Relaxed surfaces of Gd3HfO5N (Cmc21)

Miller indices refer to the conventional cell with roughly a = 9.1 Å, b = 11.1 Å, c = 5.6 Å. A slab's termination, or an adsorbate's site, needn't be the most stable one. Unless it was free, the lattice is the bulk crystal's, which may come from another functional.

A (110) slab (12 Gd, 4 Hf, 4 N and 20 O atoms), relaxed in r2SCAN:
40
Lattice="5.6608 0 0 0 7.219 0 0 0 29.3447" pbc="T T F"
N 1.503 2.824 8.097
O 1.366 6.145 8.277
Gd 2.402 0.861 8.375
Hf 2.311 4.489 8.77
O 4.246 4.593 9.235
O 4.087 0.859 9.808
Gd 5.489 2.713 9.795
O 1.251 0.944 10.236
Gd 5.583 6.293 10.385
O 1.359 4.343 10.511
Gd 2.788 0.867 11.879
O 4.367 3.086 11.859
O 4.081 6.23 12.147
O 1.25 6.418 12.362
Gd 2.537 4.541 12.54
O 1.557 2.385 13.048
Hf 5.288 2.982 13.593
Gd 5.382 6.389 14.035
O 4.388 1.296 14.091
N 3.881 4.216 14.568
N 1.051 4.442 14.775
O 1.558 0.143 15.252
Gd 2.55 2.269 15.309
Hf 2.458 5.676 15.751
O 4.388 6.273 16.296
Gd 5.368 4.117 16.805
O 4.08 2.24 16.982
O 1.249 2.428 17.196
Gd 5.617 0.573 17.466
O 1.537 5.572 17.484
O 4.189 4.315 18.833
Gd 2.752 2.366 18.959
O 4.081 0.495 19.108
O 1.256 0.58 19.536
Gd 2.658 5.946 19.549
O 1.415 4.066 20.109
Hf 5.141 4.17 20.574
Gd 5.231 0.579 20.969
O 4.195 2.513 21.066
N 4.333 5.834 21.246

A (221) slab (24 Gd, 8 Hf, 8 N and 40 O atoms), relaxed in r2SCAN with the first 33 atoms held:
80
Lattice="7.219 0 0 1.439 13.35 0 0 0 27.448" pbc="T T F"
O 2.313 8.953 11.656
Gd 4.514 0.479 11.763
Gd 6.42 3.705 11.942
N 4.441 5.184 12.034
O 7.31 5.918 12.023
Hf 5.618 6.929 11.991
Gd 7.82 10.419 12.05
Hf 3.04 3.413 12.277
Gd 0.838 0.195 12.388
Gd 2.238 6.756 12.4
O 6.284 8.85 12.55
Gd 4.144 9.982 12.579
O 6.288 1.574 12.783
O 5.403 11.955 13.044
O 2.37 11.378 13.116
O 3.255 1.762 13.333
N 4.217 7.487 13.689
O 2.374 4.757 13.759
O 6.345 3.999 14.243
O 1.348 7.799 14.354
O 0.874 0.403 14.655
Gd 4.514 5.28 14.763
Gd 6.42 8.505 14.942
Gd 6.381 1.87 15.049
N 4.441 9.984 15.033
O 7.31 10.719 15.023
Hf 5.618 11.73 14.99
Hf 3.04 8.213 15.277
Gd 0.838 4.995 15.388
Gd 2.238 11.557 15.4
O 4.845 0.301 15.549
Gd 2.705 1.432 15.579
O 6.288 6.374 15.782
N 6.021 11.223 8.111
O 7.915 7.78 8.326
O 2.693 11.506 8.271
N 4.01 0.818 8.588
O 2.258 4.214 8.734
O 5.993 4.242 8.841
Gd 6.199 9.197 8.907
Gd 7.878 12.265 8.856
Hf 5.397 2.221 8.957
Hf 4.428 12.025 9.015
O 7.093 1.266 9.121
Gd 0.64 5.779 9.117
Gd 2.111 2.008 9.356
Gd 2.437 8.94 9.47
Gd 4.081 5.188 9.658
O 7.891 10.135 9.868
O 5.377 7.146 10.018
O 2.425 6.671 10.127
O 4.411 10.223 10.164
N 4.36 2.722 10.715
O 3.874 13.347 10.705
O 7.729 12.56 11.157
O 1.352 3.033 11.328
O 3.906 3.424 15.877
O 0.948 2.835 16.055
O 3.072 6.456 16.214
N 4.13 12.415 16.612
O 2.385 9.477 16.747
O 6.502 8.883 17.139
O 8.545 12.306 17.26
O 5.865 2.312 17.518
Hf 4.182 3.237 17.802
O 0.871 5.089 17.819
Gd 4.59 10.065 17.855
Gd 6.776 13.339 18.028
N 2.834 1.725 18.122
Gd 6.321 6.869 18.109
Gd 0.731 2.831 18.271
Hf 2.972 12.922 18.299
Gd 8.14 9.954 18.39
Gd 2.699 6.579 18.45
O 4.389 7.954 18.618
O 4.354 4.996 18.67
O 6.33 11.295 18.688
O 0.104 0.797 19.091
O 0.916 7.803 19.068
O 3.01 11.168 19.142

A (010) slab (12 Gd, 4 Hf, 4 N and 20 O atoms), relaxed in r2SCAN:
40
Lattice="5.6608 0 0 0 9.1352 0 0 0 26.2066" pbc="T T F"
O 1.668 0 7.894
O 4.656 1.739 8.092
O 4.656 7.396 8.092
Hf 5.435 0 8.633
Gd 2.655 1.686 9.064
Gd 2.655 7.449 9.064
Gd 5.247 4.568 9.249
O 1.079 3.181 10.114
O 1.079 5.954 10.114
N 3.777 0 10.194
O 3.917 3.198 10.395
O 3.917 5.937 10.395
N 0.945 0 10.5
Gd 2.424 4.568 11.332
Gd 5.363 1.803 11.53
Gd 5.363 7.332 11.53
Hf 2.464 0 11.949
O 4.393 0 12.824
O 1.714 1.619 12.795
O 1.714 7.517 12.795
O 4.544 2.949 13.41
O 1.562 4.568 13.382
O 4.544 6.186 13.41
Hf 5.293 4.568 14.258
Gd 2.532 2.765 14.677
Gd 2.532 6.371 14.677
Gd 5.253 0 14.874
N 3.773 4.568 15.706
O 1.086 1.37 15.81
O 1.086 7.766 15.81
N 0.946 4.568 16.012
O 3.908 1.386 16.092
O 3.908 7.749 16.092
Gd 2.416 0 16.958
Gd 5.485 2.881 17.142
Gd 5.485 6.254 17.142
Hf 2.604 4.568 17.574
O 1.826 2.827 18.113
O 1.826 6.308 18.113
O 4.498 4.568 18.312

A (310) slab (24 Gd, 8 Hf, 8 N and 40 O atoms), relaxed in r2SCAN with the first 28 atoms held:
80
Lattice="5.6608 0 0 0 17.3817 0 0 0 27.2992" pbc="T T F"
O 4.462 16.452 11.508
Gd 2.542 0.485 11.591
Gd 5.463 12.144 11.896
Gd 2.542 6.134 12.124
Gd 5.373 2.861 12.238
Gd 2.632 14.232 12.465
Gd 5.373 8.509 12.77
O 1.632 4.122 12.884
O 1.632 9.925 12.853
O 1.567 16.147 12.986
Hf 5.303 16.976 13.212
O 4.01 12.778 13.547
N 3.845 1.06 13.611
O 1.18 12.849 13.566
N 1.015 1.34 13.688
O 4.01 6.933 13.733
O 1.18 7.005 13.753
Hf 2.472 2.806 14.087
O 4.397 3.636 14.313
O 4.462 9.858 14.446
O 4.462 15.66 14.415
Gd 2.542 11.273 14.529
Gd 5.463 5.55 14.834
Gd 2.542 16.922 15.062
Gd 5.373 13.648 15.176
Gd 2.632 7.638 15.403
Gd 5.373 1.915 15.709
O 1.632 3.331 15.791
O 1.324 0.5 7.5
N 1.47 14.469 8.227
Hf 2.27 16.316 8.174
O 0.115 7.369 8.379
O 4.195 16.558 8.602
O 3.786 5.357 8.695
Gd 2.327 7.212 8.837
O 2.995 9.403 8.882
Gd 5.599 0.94 9.126
Gd 2.284 12.702 9.291
Gd 5.18 9.287 9.429
Gd 2.829 3.696 9.833
Gd 5.421 15.012 9.786
O 1.357 16.726 9.935
Hf 5.165 6.178 9.971
O 1.372 5.299 10.146
O 1.101 10.957 10.142
O 4.041 1.914 10.53
O 1.205 2.113 10.582
O 3.961 13.425 10.577
N 3.861 7.575 10.749
N 1.048 7.955 10.832
O 1.164 13.658 10.92
Hf 2.383 9.504 11.017
O 4.251 4.677 11.299
O 4.309 10.243 11.377
O 1.479 9.538 15.922
O 1.421 15.105 15.999
Hf 5.214 10.28 16.283
O 3.994 6.125 16.379
N 3.878 11.829 16.467
N 1.031 12.206 16.55
O 4.036 0.287 16.717
O 1.13 6.357 16.722
O 1.21 0.486 16.769
O 3.932 8.826 17.157
O 4.203 14.484 17.153
Hf 2.336 13.603 17.327
O 4.188 3.057 17.364
Gd 2.59 4.77 17.514
Gd 5.66 16.085 17.466
Gd 2.35 10.495 17.87
Gd 5.115 7.081 18.007
Gd 2.769 1.461 18.174
O 0.165 10.38 18.418
Gd 5.158 12.571 18.463
O 0.956 14.423 18.603
O 1.365 3.224 18.697
O 2.946 12.413 18.919
Hf 5.1 3.467 19.125
N 4.301 5.313 19.072
O 4.154 1.901 19.8
